Relaxed structures from a DFT study of a vacancy of Mo beside a vacancy of S in free-standing monolayer 2H-MoS2

They can include metastable forms and reference structures, such as a clean host or a free molecule. Learned potentials proposed many of the starting structures, and made any amorphous part.

A slab (Mo35S71, charge -1, net moment 3 μB), relaxed in HSE06:
106
Lattice="18.902 0 0 -9.451 16.3696 0 0 0 19" pbc="T T F"
S 3.139 1.814 7.933
S 15.765 1.813 7.93
S -1.599 4.575 7.92
S 1.6 4.574 7.921
S 9.452 12.71 7.943
S -7.868 15.408 7.925
S -4.711 15.446 7.947
S 4.709 15.445 7.944
S 7.859 15.403 7.913
S 6.295 1.827 7.976
S 9.451 1.823 7.989
S 12.607 1.826 7.974
S 7.875 4.547 7.994
S 11.027 4.547 7.994
S 4.727 4.552 7.984
S 14.175 4.552 7.982
S -3.156 7.287 7.976
S 0 7.297 7.961
S 3.156 7.287 7.976
S 6.3 7.271 7.992
S 9.451 7.268 7.995
S 12.602 7.271 7.991
S -4.72 9.997 7.98
S -1.575 10.011 7.975
S 1.574 10.011 7.975
S 4.72 9.997 7.98
S 7.871 9.989 7.98
S 11.031 9.989 7.98
S -6.277 12.707 7.953
S -3.141 12.728 7.972
S -0.001 12.735 7.976
S 3.139 12.727 7.97
S 6.276 12.705 7.95
S -1.572 15.463 7.976
S 1.571 15.462 7.975
S 0 1.563 8.375
Mo -1.557 2.798 9.428
Mo 1.559 2.796 9.43
Mo 6.294 0 9.514
Mo 9.451 0 9.528
Mo 12.608 0 9.512
Mo 4.704 2.726 9.513
Mo 7.868 2.725 9.535
Mo 11.034 2.725 9.534
Mo 14.198 2.726 9.51
Mo -3.144 5.47 9.522
Mo 0 5.461 9.489
Mo 3.144 5.47 9.523
Mo 6.296 5.454 9.538
Mo 9.451 5.451 9.543
Mo 12.606 5.454 9.537
Mo -4.722 8.186 9.533
Mo -1.576 8.192 9.519
Mo 1.576 8.192 9.519
Mo 4.721 8.186 9.534
Mo 7.874 8.181 9.538
Mo 11.028 8.181 9.537
Mo -6.294 10.906 9.522
Mo -3.148 10.915 9.526
Mo 0 10.918 9.524
Mo 3.147 10.915 9.525
Mo 6.294 10.906 9.522
Mo 9.451 10.909 9.516
Mo -4.722 13.638 9.509
Mo -1.575 13.644 9.523
Mo 1.574 13.643 9.523
Mo 4.721 13.638 9.506
Mo 7.866 13.621 9.472
Mo 11.036 13.621 9.477
Mo -6.317 16.355 9.458
Mo 6.318 16.352 9.453
S -7.968 15.515 10.922
S 7.969 15.516 10.914
S 3.05 1.813 11.017
S 15.853 1.812 11.013
S -1.538 4.534 11.05
S 9.449 12.756 11.034
S -4.761 15.468 11.041
S 4.761 15.467 11.037
S 6.272 1.813 11.067
S 9.451 1.815 11.079
S 12.631 1.813 11.066
S 1.538 4.534 11.05
S 4.706 4.537 11.069
S 7.869 4.54 11.086
S 11.033 4.54 11.086
S 14.197 4.536 11.068
S -3.141 7.278 11.076
S 0 7.267 11.052
S 3.14 7.278 11.077
S 6.295 7.274 11.085
S 9.451 7.274 11.087
S 12.607 7.274 11.084
S -4.722 10.009 11.077
S -1.573 10.006 11.072
S 1.573 10.006 11.071
S 4.722 10.009 11.076
S 7.876 10.011 11.073
S 11.026 10.011 11.073
S -6.305 12.744 11.055
S -3.154 12.738 11.068
S 0 12.737 11.072
S 3.154 12.739 11.067
S 6.305 12.745 11.052
S -1.586 15.463 11.069
S 1.586 15.463 11.068

A slab (Mo35S71, charge -1, net moment 1 μB), relaxed in HSE06:
106
Lattice="18.902 0 0 -9.451 16.3696 0 0 0 19" pbc="T T F"
S -3.149 7.273 7.948
S 3.148 7.273 7.948
S -3.123 12.721 7.947
S 3.123 12.721 7.947
S -1.559 15.46 7.949
S 1.559 15.46 7.949
S 3.123 1.815 7.955
S 6.3 1.834 7.957
S 9.451 1.832 7.956
S 12.602 1.834 7.956
S 15.779 1.814 7.954
S -1.574 4.51 7.951
S 1.574 4.51 7.951
S 4.729 4.561 7.957
S 7.879 4.565 7.953
S 11.023 4.565 7.953
S 14.173 4.561 7.957
S 0 7.252 7.957
S 6.306 7.295 7.954
S 9.451 7.302 7.953
S 12.596 7.295 7.954
S -4.712 10 7.951
S -1.569 9.99 7.951
S 1.568 9.99 7.95
S 4.712 10 7.951
S 7.883 10.044 7.954
S 11.019 10.044 7.955
S -6.25 12.722 7.954
S 0 12.722 7.95
S 6.249 12.722 7.953
S 9.451 12.841 7.981
S -7.761 15.437 7.957
S 7.76 15.437 7.956
S -4.67 15.457 7.953
S 4.67 15.456 7.952
Mo 6.334 0.004 9.501
Mo 9.451 0.005 9.5
Mo 12.567 0.004 9.5
S 0 1.096 9.507
Mo -1.57 2.726 9.501
Mo 1.57 2.726 9.501
Mo 4.72 2.744 9.501
Mo 7.876 2.745 9.5
Mo 11.026 2.745 9.5
Mo 14.182 2.744 9.5
Mo 0 5.426 9.5
Mo -3.153 5.464 9.5
Mo 3.153 5.465 9.5
Mo 6.306 5.474 9.5
Mo 9.451 5.479 9.5
Mo 12.596 5.474 9.5
Mo -4.719 8.187 9.5
Mo -1.574 8.173 9.5
Mo 1.573 8.174 9.5
Mo 4.719 8.187 9.499
Mo 7.879 8.216 9.499
Mo 11.022 8.216 9.499
Mo -6.282 10.912 9.5
Mo -3.135 10.906 9.5
Mo 0 10.902 9.5
Mo 3.134 10.906 9.499
Mo 6.282 10.912 9.499
Mo 9.451 10.973 9.5
Mo -4.679 13.632 9.501
Mo -1.562 13.637 9.5
Mo 1.562 13.637 9.5
Mo 4.679 13.632 9.5
Mo -7.782 13.697 9.501
Mo 7.781 13.697 9.5
Mo -6.237 16.364 9.502
Mo 6.237 16.364 9.501
S 3.123 1.815 11.047
S 6.3 1.835 11.045
S 9.451 1.832 11.045
S 12.602 1.835 11.044
S 15.778 1.814 11.047
S -1.574 4.51 11.05
S 4.729 4.562 11.044
S 7.879 4.565 11.047
S 11.023 4.565 11.047
S 14.172 4.562 11.043
S 0 7.252 11.043
S 6.306 7.295 11.045
S 9.451 7.302 11.045
S 12.595 7.295 11.045
S -4.713 10 11.048
S -1.568 9.99 11.049
S 1.568 9.99 11.049
S 4.712 10 11.048
S 7.883 10.043 11.044
S 11.019 10.043 11.044
S -6.25 12.721 11.047
S 0 12.722 11.05
S 6.249 12.721 11.047
S 9.451 12.84 11.019
S -7.76 15.435 11.047
S 7.759 15.435 11.046
S -4.669 15.456 11.05
S 4.669 15.456 11.049
S 1.574 4.511 11.05
S -3.149 7.273 11.051
S 3.148 7.274 11.051
S -3.123 12.721 11.053
S 3.123 12.721 11.053
S -1.559 15.46 11.052
S 1.559 15.46 11.052

A slab (Mo35S71, charge -2), relaxed in r2SCAN+rVV10:
106
Lattice="19.0338 0 0 -9.5169 16.4837 0 0 0 19" pbc="T T F"
S 3.186 1.829 7.919
S 6.36 1.839 7.943
S 9.519 1.837 7.948
S 15.85 1.826 7.934
S 4.771 4.593 7.947
S 7.938 4.597 7.944
S 11.098 4.596 7.948
S -3.169 7.307 7.941
S 3.168 7.31 7.937
S 12.682 7.348 7.95
S 6.352 7.35 7.946
S 9.517 7.36 7.949
S -1.578 10.042 7.943
S 1.578 10.043 7.943
S -4.743 10.064 7.945
S 4.743 10.066 7.946
S -6.287 12.814 7.942
S -3.14 12.799 7.939
S 0.001 12.795 7.943
S 3.142 12.8 7.943
S 6.287 12.817 7.949
S -4.693 15.56 7.936
S -1.564 15.555 7.938
S 1.567 15.555 7.942
S 4.696 15.561 7.947
S 12.677 1.838 7.951
S -1.592 4.495 7.961
S 1.588 4.497 7.954
S 14.264 4.59 7.955
S -0.001 7.272 7.951
S 7.939 10.127 7.951
S 11.094 10.126 7.951
S 9.514 12.961 7.986
S -7.819 15.562 7.957
S 7.823 15.566 7.975
Mo 3.268 0.024 9.494
Mo 15.765 0.023 9.51
S -0.001 1.098 9.527
Mo 1.638 2.666 9.493
Mo 17.396 2.67 9.505
Mo 4.773 2.757 9.495
Mo 7.936 2.76 9.499
Mo 11.097 2.76 9.503
Mo 14.261 2.757 9.506
Mo -0.001 5.429 9.498
Mo 3.175 5.489 9.496
Mo 6.355 5.514 9.498
Mo 9.517 5.52 9.501
Mo 12.678 5.514 9.503
Mo 15.858 5.489 9.503
Mo -4.748 8.237 9.502
Mo -1.583 8.211 9.5
Mo 1.582 8.211 9.499
Mo 4.748 8.237 9.499
Mo 7.934 8.282 9.501
Mo 11.099 8.282 9.502
Mo -6.321 10.991 9.501
Mo -3.152 10.971 9.5
Mo 0 10.961 9.5
Mo 3.151 10.97 9.502
Mo 6.321 10.991 9.503
Mo 9.517 11.067 9.503
Mo -4.705 13.723 9.498
Mo -1.569 13.72 9.5
Mo 1.568 13.72 9.502
Mo 4.704 13.723 9.506
Mo -7.815 13.816 9.5
Mo 7.815 13.815 9.508
Mo -3.128 16.476 9.497
Mo 0 16.477 9.501
Mo 3.128 16.476 9.505
S -1.589 4.498 11.044
S 1.591 4.493 11.035
S 4.769 4.59 11.045
S 0 7.271 11.047
S 9.519 12.959 11.022
S -7.819 15.564 11.035
S 3.184 1.828 11.068
S 6.356 1.839 11.05
S 9.515 1.837 11.053
S 12.674 1.839 11.058
S 15.85 1.829 11.081
S 7.935 4.596 11.054
S 11.096 4.597 11.057
S 14.263 4.592 11.054
S -3.167 7.31 11.062
S 3.167 7.306 11.058
S 6.351 7.348 11.052
S 12.682 7.349 11.055
S 9.516 7.359 11.054
S -1.578 10.042 11.057
S 1.577 10.041 11.057
S -4.742 10.065 11.056
S 4.741 10.062 11.057
S 7.939 10.125 11.054
S 11.095 10.126 11.053
S -6.285 12.816 11.057
S -3.141 12.8 11.06
S -0.001 12.794 11.059
S 3.138 12.798 11.064
S 6.285 12.812 11.064
S -4.695 15.562 11.056
S -1.568 15.555 11.06
S 1.563 15.554 11.064
S 4.691 15.56 11.067
S 7.812 15.559 11.053

A slab (Mo35S71, charge -2, net moment 2 μB), relaxed in r2SCAN+rVV10:
106
Lattice="19.0338 0 0 -9.5169 16.4837 0 0 0 19" pbc="T T F"
S 6.332 1.837 7.947
S 9.518 1.836 7.948
S 12.704 1.836 7.948
S -1.58 4.56 7.934
S 1.581 4.56 7.933
S 7.93 4.584 7.945
S 11.105 4.584 7.946
S -3.17 7.326 7.939
S 0 7.314 7.946
S 3.17 7.327 7.938
S 6.346 7.334 7.945
S 9.517 7.339 7.945
S 12.688 7.334 7.946
S -4.748 10.069 7.941
S -1.581 10.063 7.941
S 1.58 10.064 7.941
S 4.747 10.069 7.941
S 7.933 10.097 7.946
S 11.101 10.096 7.946
S -6.314 12.814 7.945
S -3.152 12.808 7.938
S 0 12.809 7.941
S 3.151 12.807 7.939
S 6.312 12.813 7.946
S -7.849 15.557 7.943
S -4.717 15.555 7.943
S -1.575 15.562 7.941
S 1.575 15.562 7.941
S 4.717 15.554 7.944
S 7.848 15.554 7.948
S 3.114 1.816 7.953
S 15.923 1.814 7.956
S 4.753 4.581 7.95
S 14.282 4.579 7.951
S 9.516 12.887 7.959
S 0.002 1.141 9.49
Mo 4.739 2.748 9.499
Mo 14.296 2.747 9.501
Mo -1.56 2.783 9.501
Mo 1.565 2.781 9.5
Mo 7.926 2.752 9.499
Mo 11.109 2.752 9.5
Mo -3.169 5.507 9.5
Mo 0 5.481 9.499
Mo 3.169 5.508 9.499
Mo 6.344 5.501 9.499
Mo 9.517 5.503 9.499
Mo 12.691 5.5 9.499
Mo -4.751 8.243 9.499
Mo -1.585 8.237 9.499
Mo 1.584 8.237 9.498
Mo 4.751 8.243 9.498
Mo 7.932 8.258 9.498
Mo 11.102 8.258 9.498
Mo -6.327 10.984 9.498
Mo -3.159 10.981 9.498
Mo -0.001 10.979 9.498
Mo 3.158 10.98 9.499
Mo 6.325 10.983 9.499
Mo 9.517 11.025 9.498
Mo -4.722 13.724 9.498
Mo -1.576 13.727 9.499
Mo 1.575 13.727 9.499
Mo 4.72 13.722 9.5
Mo -7.883 13.763 9.497
Mo 7.881 13.759 9.499
Mo -6.307 16.447 9.497
Mo 6.306 16.443 9.501
Mo -3.147 16.479 9.499
Mo 0 16.48 9.499
Mo 3.147 16.479 9.5
S 3.115 1.815 11.045
S 15.923 1.814 11.046
S 4.753 4.581 11.047
S 14.282 4.58 11.049
S 9.517 12.887 11.038
S -7.857 15.56 11.047
S 6.332 1.837 11.051
S 9.517 1.836 11.051
S 12.703 1.836 11.052
S -1.579 4.562 11.067
S 1.581 4.562 11.065
S 7.93 4.585 11.053
S 11.104 4.585 11.053
S -3.17 7.328 11.059
S 0 7.315 11.051
S 3.17 7.327 11.059
S 6.346 7.335 11.052
S 9.517 7.339 11.052
S 12.688 7.335 11.052
S -4.748 10.07 11.056
S -1.581 10.064 11.056
S 1.58 10.063 11.056
S 4.747 10.069 11.056
S 7.933 10.097 11.051
S 11.101 10.097 11.051
S -6.314 12.814 11.051
S -3.152 12.807 11.059
S -0.001 12.809 11.057
S 3.15 12.806 11.06
S 6.313 12.812 11.053
S -4.719 15.555 11.055
S -1.575 15.562 11.057
S 1.574 15.561 11.058
S 4.716 15.553 11.057
S 7.849 15.554 11.053

A slab (Mo35S71, charge -2), relaxed in r2SCAN+rVV10:
106
Lattice="19.0338 0 0 -9.5169 16.4837 0 0 0 19" pbc="T T F"
S 3.142 1.822 7.918
S 6.345 1.832 7.9
S 9.518 1.834 7.895
S 12.691 1.832 7.904
S 15.892 1.817 7.927
S -1.562 4.514 7.915
S 1.56 4.515 7.912
S 4.758 4.583 7.896
S 7.933 4.592 7.889
S 11.102 4.592 7.89
S 14.276 4.581 7.899
S -3.163 7.31 7.893
S 0 7.28 7.914
S 3.163 7.311 7.893
S 6.349 7.349 7.895
S 12.685 7.348 7.895
S 9.517 7.359 7.896
S -1.578 10.049 7.899
S 1.579 10.049 7.9
S -4.745 10.07 7.901
S 4.746 10.071 7.903
S 7.943 10.13 7.914
S 11.09 10.129 7.912
S -6.304 12.825 7.92
S -3.149 12.807 7.9
S 0.001 12.801 7.899
S 3.152 12.808 7.904
S 6.305 12.827 7.927
S -4.728 15.569 7.922
S -1.575 15.558 7.896
S 1.578 15.558 7.898
S 4.734 15.571 7.932
S 9.515 12.968 7.985
S -7.87 15.583 7.987
S 7.889 15.59 8.017
Mo 7.933 2.758 9.446
Mo 11.101 2.758 9.448
Mo -3.168 5.487 9.449
Mo 3.167 5.486 9.446
Mo 6.349 5.51 9.443
Mo 9.517 5.515 9.443
Mo 12.684 5.51 9.445
Mo 3.237 0.021 9.503
Mo 15.797 0.021 9.521
Mo 1.602 2.717 9.498
Mo 17.43 2.718 9.504
Mo 4.762 2.757 9.455
Mo 14.271 2.757 9.461
Mo 0 5.445 9.471
Mo -4.747 8.236 9.451
Mo -1.582 8.218 9.458
Mo 1.582 8.218 9.458
Mo 4.747 8.236 9.451
Mo 7.933 8.275 9.452
Mo 11.101 8.275 9.452
Mo -6.322 10.986 9.463
Mo -3.153 10.974 9.457
Mo 0 10.968 9.456
Mo 3.153 10.974 9.459
Mo 6.322 10.986 9.467
Mo 9.517 11.058 9.478
Mo -4.71 13.722 9.47
Mo -1.571 13.724 9.456
Mo 1.571 13.724 9.458
Mo 4.711 13.722 9.477
Mo -7.817 13.81 9.505
Mo 7.817 13.81 9.513
Mo -3.138 16.48 9.461
Mo 0 16.48 9.452
Mo 3.138 16.48 9.466
S 0 1.381 10.384
S 3.192 1.831 11.046
S 6.355 1.845 11.008
S 9.516 1.841 11
S 12.677 1.845 11.012
S -1.603 4.525 11.029
S 1.604 4.523 11.026
S 4.767 4.591 10.998
S 7.934 4.594 10.997
S 11.099 4.595 10.998
S 14.266 4.593 11.002
S -3.169 7.31 11.011
S 0 7.291 11.015
S 3.169 7.308 11.01
S 6.349 7.34 11.001
S 9.517 7.349 11
S 12.684 7.341 11.001
S -1.578 10.049 11.014
S 1.577 10.049 11.014
S -4.739 10.058 11.011
S 4.739 10.056 11.013
S 7.935 10.108 11.017
S 11.1 10.109 11.015
S -6.272 12.794 11.035
S -3.137 12.8 11.021
S -0.001 12.801 11.014
S 3.135 12.799 11.024
S 6.272 12.792 11.042
S 9.519 12.931 11.022
S -4.692 15.559 11.032
S -1.566 15.56 11.015
S 1.564 15.56 11.017
S 4.687 15.557 11.041
S 15.84 1.835 11.056
S -7.788 15.512 11.084
S 7.773 15.507 11.111

A slab (Mo35S71, charge -2, net moment 4 μB), relaxed in r2SCAN+rVV10:
106
Lattice="19.0338 0 0 -9.5169 16.4837 0 0 0 19" pbc="T T F"
S 3.16 1.814 7.876
S 6.357 1.829 7.923
S 9.526 1.831 7.948
S -1.598 4.578 7.943
S 1.582 4.612 7.895
S 4.759 4.59 7.932
S 7.937 4.583 7.941
S -3.175 7.332 7.948
S 3.175 7.35 7.932
S 6.347 7.338 7.944
S 9.517 7.334 7.949
S -4.748 10.067 7.937
S -1.579 10.067 7.942
S 1.583 10.073 7.945
S 11.096 10.086 7.944
S -6.321 12.807 7.923
S -3.146 12.803 7.926
S 0.006 12.813 7.944
S -7.833 15.547 7.887
S -4.693 15.54 7.907
S -1.566 15.559 7.934
S 12.7 1.831 7.966
S 15.893 1.783 7.998
S 11.109 4.579 7.956
S 14.283 4.568 7.979
S -0.004 7.323 7.953
S 12.689 7.326 7.953
S 4.752 10.08 7.951
S 7.927 10.093 7.955
S 3.16 12.814 7.955
S 6.314 12.816 7.97
S 9.504 12.869 7.959
S 1.586 15.561 7.952
S 4.753 15.557 7.985
S 7.918 15.555 8.029
Mo -6.312 16.436 9.413
S -0.001 1.341 9.504
Mo 4.762 2.735 9.464
Mo 7.93 2.746 9.492
Mo 11.103 2.746 9.511
Mo 14.271 2.734 9.538
Mo 1.675 2.833 9.452
Mo 17.357 2.836 9.549
Mo -3.174 5.526 9.52
Mo 0 5.487 9.501
Mo 3.174 5.525 9.482
Mo 6.346 5.498 9.49
Mo 9.517 5.499 9.502
Mo 12.688 5.498 9.514
Mo -4.755 8.249 9.503
Mo -1.589 8.246 9.505
Mo 1.588 8.246 9.499
Mo 4.754 8.248 9.501
Mo 7.931 8.253 9.503
Mo 11.102 8.253 9.501
Mo -6.33 10.984 9.488
Mo -3.162 10.984 9.494
Mo -0.001 10.984 9.502
Mo 3.16 10.984 9.509
Mo 6.329 10.984 9.516
Mo 9.517 11.014 9.502
Mo -7.891 13.745 9.485
Mo -4.727 13.72 9.475
Mo -1.578 13.728 9.494
Mo 1.576 13.728 9.509
Mo 4.725 13.72 9.528
Mo 7.89 13.744 9.519
Mo -3.15 16.479 9.482
Mo -0.001 16.478 9.502
Mo 3.148 16.479 9.52
Mo 6.311 16.433 9.587
S 3.14 1.785 11.003
S 6.332 1.831 11.037
S 4.75 4.568 11.024
S 7.924 4.579 11.048
S 11.106 10.093 11.05
S -6.315 12.816 11.034
S -3.162 12.815 11.048
S 9.529 12.869 11.045
S -7.921 15.557 10.972
S -4.757 15.558 11.017
S 9.507 1.831 11.055
S 12.676 1.829 11.08
S 15.874 1.812 11.124
S -1.581 4.613 11.109
S 1.598 4.576 11.058
S 11.097 4.583 11.063
S 14.275 4.588 11.07
S -3.175 7.35 11.071
S 0.004 7.322 11.05
S 3.174 7.331 11.055
S 6.344 7.326 11.051
S 9.516 7.334 11.055
S 12.686 7.338 11.06
S -4.753 10.08 11.053
S -1.585 10.073 11.059
S 1.577 10.066 11.062
S 4.747 10.067 11.066
S 7.937 10.086 11.06
S -0.008 12.813 11.06
S 3.144 12.803 11.077
S 6.319 12.807 11.08
S 4.692 15.54 11.095
S 7.831 15.546 11.115
S -1.588 15.562 11.051
S 1.565 15.559 11.069

A slab (Mo35S71, charge -2), relaxed in HSE06:
106
Lattice="18.902 0 0 -9.451 16.3696 0 0 0 19" pbc="T T F"
S 3.126 1.807 7.932
S 6.302 1.818 7.916
S 9.452 1.82 7.91
S 12.601 1.818 7.918
S 15.777 1.805 7.937
S -1.552 4.478 7.931
S 1.551 4.479 7.93
S 14.176 4.55 7.912
S 4.726 4.551 7.91
S 7.878 4.559 7.903
S 11.024 4.559 7.903
S 0 7.224 7.928
S -3.141 7.256 7.907
S 3.14 7.257 7.907
S 6.305 7.296 7.908
S 9.451 7.306 7.908
S 12.597 7.296 7.908
S -4.712 9.998 7.914
S -1.567 9.976 7.913
S 1.567 9.976 7.913
S 4.712 9.998 7.915
S 7.888 10.059 7.925
S 11.013 10.058 7.924
S -6.255 12.734 7.931
S -3.126 12.716 7.914
S 0 12.711 7.913
S 3.127 12.717 7.916
S 6.256 12.734 7.935
S -1.564 15.449 7.911
S 1.565 15.449 7.912
S -4.692 15.46 7.938
S 4.696 15.462 7.943
S 9.449 12.881 7.997
S -7.806 15.47 8
S 7.819 15.474 8.02
Mo 6.307 5.471 9.449
Mo 9.451 5.476 9.449
Mo 3.222 0.024 9.51
Mo 15.68 0.024 9.521
Mo 1.59 2.691 9.51
Mo 4.731 2.739 9.463
Mo 7.879 2.738 9.453
Mo 11.023 2.739 9.454
Mo 14.171 2.739 9.466
Mo 17.311 2.692 9.514
Mo 0 5.403 9.478
Mo 3.147 5.445 9.454
Mo 15.754 5.446 9.456
Mo 12.595 5.472 9.45
Mo -4.715 8.177 9.455
Mo -1.571 8.158 9.463
Mo 1.571 8.158 9.463
Mo 4.715 8.177 9.456
Mo 7.879 8.217 9.456
Mo 11.023 8.217 9.456
Mo -6.278 10.909 9.467
Mo -3.131 10.896 9.462
Mo 0 10.889 9.462
Mo 3.13 10.896 9.463
Mo 6.278 10.909 9.47
Mo 9.451 10.981 9.48
Mo -4.675 13.624 9.476
Mo -1.56 13.627 9.463
Mo 1.56 13.627 9.464
Mo 4.675 13.624 9.48
Mo -7.755 13.709 9.508
Mo 7.755 13.709 9.514
Mo -3.114 16.364 9.469
Mo 0 16.364 9.459
Mo 3.114 16.364 9.471
S 0 1.37 10.414
S 3.176 1.817 11.045
S 6.313 1.831 11.006
S 9.451 1.827 10.998
S 12.588 1.831 11.009
S -1.595 4.492 11.028
S 1.595 4.489 11.026
S 4.736 4.56 10.998
S 7.88 4.562 10.995
S 11.021 4.563 10.996
S 14.165 4.561 11
S 0 7.238 11.012
S -3.148 7.257 11.007
S 3.148 7.256 11.007
S 6.306 7.289 10.998
S 9.451 7.298 10.997
S 12.596 7.29 10.998
S -4.707 9.986 11.008
S -1.567 9.977 11.011
S 1.566 9.977 11.011
S 4.706 9.985 11.009
S 7.88 10.038 11.012
S 11.022 10.038 11.011
S -6.225 12.702 11.033
S -3.114 12.709 11.019
S 0 12.709 11.012
S 3.113 12.708 11.021
S 6.225 12.701 11.037
S 9.452 12.844 11.013
S -4.656 15.449 11.03
S 1.553 15.45 11.015
S 4.653 15.448 11.036
S -1.554 15.45 11.014
S 15.726 1.82 11.051
S -7.728 15.4 11.078
S 7.717 15.396 11.097

A slab (Mo35S71, charge -2, net moment 2 μB), relaxed in HSE06:
106
Lattice="18.902 0 0 -9.451 16.3696 0 0 0 19" pbc="T T F"
S -1.568 4.538 7.939
S 1.569 4.538 7.939
S -3.148 7.278 7.949
S 3.148 7.278 7.948
S 1.569 9.995 7.95
S -3.129 12.718 7.946
S -0.001 12.721 7.949
S 3.128 12.717 7.946
S 4.68 15.443 7.95
S -1.564 15.454 7.948
S 1.563 15.454 7.948
S 3.093 1.802 7.963
S 6.288 1.824 7.955
S 9.452 1.823 7.955
S 12.616 1.824 7.955
S 15.813 1.799 7.965
S 4.72 4.549 7.958
S 14.183 4.548 7.958
S 7.875 4.553 7.954
S 11.028 4.553 7.954
S 0 7.27 7.955
S 6.302 7.283 7.955
S 9.451 7.287 7.955
S 12.601 7.283 7.955
S -4.715 9.999 7.951
S -1.57 9.995 7.95
S 4.714 9.999 7.951
S 7.878 10.024 7.957
S 11.024 10.024 7.956
S -6.269 12.722 7.954
S 6.267 12.721 7.955
S 9.451 12.793 7.969
S -7.788 15.444 7.954
S -4.682 15.444 7.95
S 7.786 15.44 7.954
S 0.002 1.13 9.495
Mo 4.707 2.73 9.498
Mo 7.871 2.733 9.498
Mo 11.032 2.733 9.498
Mo 14.198 2.73 9.499
Mo -1.541 2.773 9.5
Mo 1.546 2.771 9.498
Mo -3.148 5.47 9.5
Mo 0.001 5.451 9.5
Mo 3.149 5.471 9.499
Mo 6.3 5.462 9.499
Mo 9.451 5.464 9.5
Mo 12.603 5.461 9.499
Mo -4.718 8.185 9.5
Mo -1.574 8.182 9.5
Mo 1.574 8.182 9.5
Mo 4.718 8.185 9.5
Mo 7.877 8.198 9.5
Mo 11.026 8.198 9.5
Mo -6.282 10.906 9.5
Mo -3.138 10.905 9.5
Mo 0 10.905 9.499
Mo 3.136 10.904 9.5
Mo 6.282 10.905 9.5
Mo 9.451 10.945 9.501
Mo -4.688 13.627 9.499
Mo -1.565 13.633 9.499
Mo 1.564 13.632 9.498
Mo 4.686 13.625 9.499
Mo -7.827 13.66 9.5
Mo 7.826 13.657 9.5
Mo -6.259 16.329 9.497
Mo 6.258 16.324 9.499
Mo -3.125 16.365 9.498
Mo 0 16.367 9.498
Mo 3.124 16.365 9.498
S 3.093 1.801 11.033
S 6.288 1.824 11.041
S 9.452 1.823 11.042
S 12.616 1.824 11.041
S 15.812 1.799 11.032
S 4.72 4.548 11.04
S 14.183 4.547 11.04
S 7.875 4.552 11.045
S 11.028 4.552 11.045
S 0 7.269 11.046
S 6.302 7.282 11.045
S 9.451 7.286 11.045
S 12.601 7.282 11.045
S -4.715 9.999 11.049
S -1.57 9.996 11.05
S 1.569 9.996 11.05
S 4.714 9.999 11.049
S 7.878 10.024 11.045
S 11.025 10.024 11.045
S -6.268 12.723 11.044
S -0.001 12.722 11.049
S 6.267 12.722 11.045
S 9.452 12.794 11.031
S -7.791 15.446 11.04
S -4.683 15.445 11.046
S 4.68 15.444 11.047
S 7.784 15.442 11.046
S -1.564 15.455 11.048
S 1.563 15.454 11.048
S -1.568 4.537 11.061
S 1.57 4.537 11.06
S -3.148 7.277 11.051
S 3.148 7.277 11.052
S -3.129 12.719 11.052
S 3.128 12.718 11.052

A slab (Mo35S71, charge -2, net moment 4 μB), relaxed in HSE06:
106
Lattice="18.902 0 0 -9.451 16.3696 0 0 0 19" pbc="T T F"
S 3.128 1.778 7.945
S -1.581 4.574 7.923
S 1.58 4.578 7.918
S -3.153 7.291 7.948
S 3.154 7.293 7.947
S -3.124 12.716 7.946
S 3.126 12.717 7.949
S -7.766 15.426 7.933
S 6.301 1.819 7.952
S 9.451 1.82 7.956
S 12.602 1.82 7.955
S 15.776 1.775 7.957
S 4.723 4.548 7.961
S 14.18 4.546 7.965
S 7.877 4.551 7.955
S 11.026 4.551 7.956
S 0 7.278 7.959
S 6.303 7.283 7.956
S 9.45 7.285 7.956
S 12.599 7.282 7.956
S -4.715 10.001 7.95
S -1.569 10 7.95
S 1.57 10.001 7.951
S 4.716 10.003 7.953
S 7.877 10.023 7.957
S 11.023 10.023 7.955
S -6.263 12.716 7.952
S 0.001 12.723 7.951
S 6.263 12.716 7.959
S 9.448 12.796 7.971
S -4.67 15.435 7.95
S 4.677 15.436 7.957
S 7.776 15.425 7.952
S -1.561 15.453 7.951
S 1.562 15.453 7.952
S -0.001 1.324 9.492
Mo 4.727 2.718 9.498
Mo 7.876 2.729 9.501
Mo 11.026 2.729 9.502
Mo 14.174 2.718 9.505
Mo 1.655 2.832 9.495
Mo 17.248 2.831 9.505
Mo -3.155 5.489 9.502
Mo 0 5.459 9.5
Mo 3.155 5.489 9.498
Mo 6.302 5.461 9.5
Mo 9.451 5.463 9.501
Mo 12.599 5.461 9.502
Mo -4.723 8.191 9.501
Mo -1.578 8.191 9.501
Mo 1.578 8.191 9.501
Mo 4.722 8.191 9.501
Mo 7.878 8.198 9.501
Mo 11.024 8.198 9.5
Mo -6.282 10.904 9.499
Mo -3.137 10.907 9.501
Mo 0 10.908 9.502
Mo 3.137 10.907 9.503
Mo 6.282 10.904 9.504
Mo 9.451 10.945 9.5
Mo -4.682 13.621 9.499
Mo -1.563 13.632 9.501
Mo 1.563 13.632 9.503
Mo 4.682 13.62 9.505
Mo -7.819 13.652 9.498
Mo 7.818 13.652 9.504
Mo -6.252 16.303 9.491
Mo 6.253 16.303 9.51
Mo -3.121 16.365 9.501
Mo 0 16.366 9.502
Mo 3.12 16.365 9.503
S 3.125 1.774 11.044
S 6.299 1.82 11.048
S 9.45 1.82 11.047
S 4.721 4.546 11.037
S 14.18 4.548 11.041
S 7.876 4.551 11.047
S 11.025 4.551 11.048
S 0 7.278 11.043
S 6.303 7.282 11.046
S 9.451 7.285 11.046
S 12.598 7.283 11.046
S 7.88 10.022 11.046
S 11.024 10.023 11.044
S -6.264 12.717 11.044
S 9.454 12.794 11.03
S -7.781 15.428 11.045
S -4.679 15.436 11.046
S 12.601 1.82 11.051
S 15.775 1.777 11.057
S -1.579 4.578 11.082
S 1.581 4.574 11.078
S -3.154 7.292 11.055
S 3.153 7.291 11.054
S -4.716 10.002 11.05
S -1.57 10 11.052
S 1.569 10 11.053
S 4.715 10.001 11.053
S -3.126 12.717 11.055
S -0.001 12.723 11.053
S 3.124 12.716 11.058
S 6.264 12.716 11.051
S 4.671 15.435 11.052
S 7.77 15.426 11.065
S -1.563 15.453 11.052
S 1.561 15.453 11.053
